Relaxed structures from a DFT study of the gas-phase addition MoO2I2 + N2H4 → MoO(NH2NH)(OH)I2

They can include metastable forms and fragments. Learned potentials proposed many of the starting structures.

A free molecule (4 H, 2 I, 1 Mo, 2 N and 2 O atoms, singlet), relaxed in ωB97X-D3(BJ):
11
pbc="F F F"
Mo -0.026 -0.443 -0.416
I -0.148 -2.297 1.559
I 1.704 0.828 -2.034
N 0.124 0.624 1.226
H -0.435 0.557 2.067
N -0.214 1.605 0.335
H -1.148 2.003 0.374
H 0.533 2.239 0.069
O 0.581 -1.957 -1.382
H 0.641 -2.815 -0.946
O -1.61 -0.344 -0.852

The reactants' complex (4 H, 2 I, 1 Mo, 2 N and 2 O atoms, singlet), relaxed in ωB97X-D3(BJ):
11
pbc="F F F"
Mo -0.523 0.958 -0.649
I -1.765 2.885 -1.902
I -2.834 0.286 0.548
O 0.116 0.027 -1.881
O 0.695 1.742 0.184
N 1.424 -1.186 0.587
H 1.949 -0.344 0.813
H 1.609 -1.349 -0.401
N 0.037 -0.798 0.654
H -0.525 -1.614 0.418
H -0.185 -0.607 1.629
